Relaxed crystal structures

Li2SiS3 (Imm2), relaxed in r2SCAN:
{"group": "Imm2", "cell": {"a": 3.592, "b": 11.38, "c": 5.653}, "sites": [["Si", "2a", 0, 0, 0], ["Li", "4d", 0, 0.3344, 1.0372], ["S", "2b", 0, 0.5, 0.7424], ["S", "4d", 0, 0.1551, 0.8091]]}

Li2MgSiS4 (I-42m), relaxed in r2SCAN:
{"group": "I-42m", "cell": {"a": 5.394, "c": 10.984}, "sites": [["Mg", "2a", 0, 0, 0], ["Si", "2b", 0, 0, 0.5], ["Li", "4d", 0, 0.5, 0.25], ["S", "8i", 0.2232, 0.2232, 0.3824]]}

KLiAl2S4 (I-4), relaxed in PBEsol:
{"group": "I-4", "cell": {"a": 6.36, "c": 8.757}, "sites": [["K", "2a", 0, 0, 0], ["Al", "2b", 0, 0, 0.5], ["Al", "2c", 0, 0.5, 0.25], ["Li", "2d", 0, 0.5, 0.75], ["S", "8g", 0.1824, 0.2258, 0.3533]]}

LiAlS2 (Pmc21), relaxed in r2SCAN:
{"group": "Pmc2_1", "cell": {"a": 3.695, "b": 6.884, "c": 6.209}, "sites": [["Al", "2a", 0, 0.3451, 0], ["Li", "2b", 0.5, 0.8346, 0.999], ["S", "2a", 0, 0.3524, 0.3643], ["S", "2b", 0.5, 0.8219, 0.3915]]}
